Relaxed crystal structures

RbTlCl2 (Fd-3m), relaxed in r2SCAN:
{"group": "Fd-3m", "origin": 2, "cell": {"a": 13.051}, "sites": [["Rb", "16c", 0, 0, 0], ["Tl", "16d", 0.5, 0.5, 0.5], ["Cl", "32e", 0.2515, 0.2515, 0.2515]]}

RbICl2 (Pa-3), relaxed in r2SCAN:
{"group": "Pa-3", "cell": {"a": 8.337}, "sites": [["Rb", "4b", 0.5, 0.5, 0.5], ["I", "4a", 0, 0, 0], ["Cl", "8c", 0.1778, 0.1778, 0.1778]]}

RbAuCl2 (Pa-3), relaxed in r2SCAN:
{"group": "Pa-3", "cell": {"a": 8.092}, "sites": [["Rb", "4b", 0.5, 0.5, 0.5], ["Au", "4a", 0, 0, 0], ["Cl", "8c", 0.1627, 0.1627, 0.1627]]}

RbAgCl2 (Pa-3), relaxed in r2SCAN:
{"group": "Pa-3", "cell": {"a": 8.005}, "sites": [["Rb", "4b", 0.5, 0.5, 0.5], ["Ag", "4a", 0, 0, 0], ["Cl", "8c", 0.1699, 0.1699, 0.1699]]}

RbPbCl3 (Pm-3m), relaxed in r2SCAN:
{"group": "Pm-3m", "cell": {"a": 5.653}, "sites": [["Rb", "1b", 0.5, 0.5, 0.5], ["Pb", "1a", 0, 0, 0], ["Cl", "3d", 0.5, 0, 0]]}

RbPbCl3 (Im-3), relaxed in r2SCAN:
{"group": "Im-3", "cell": {"a": 11.147}, "sites": [["Rb", "2a", 0, 0, 0], ["Rb", "6b", 0, 0.5, 0.5], ["Pb", "8c", 0.25, 0.25, 0.25], ["Cl", "24g", 0, 0.203, 0.2866]]}
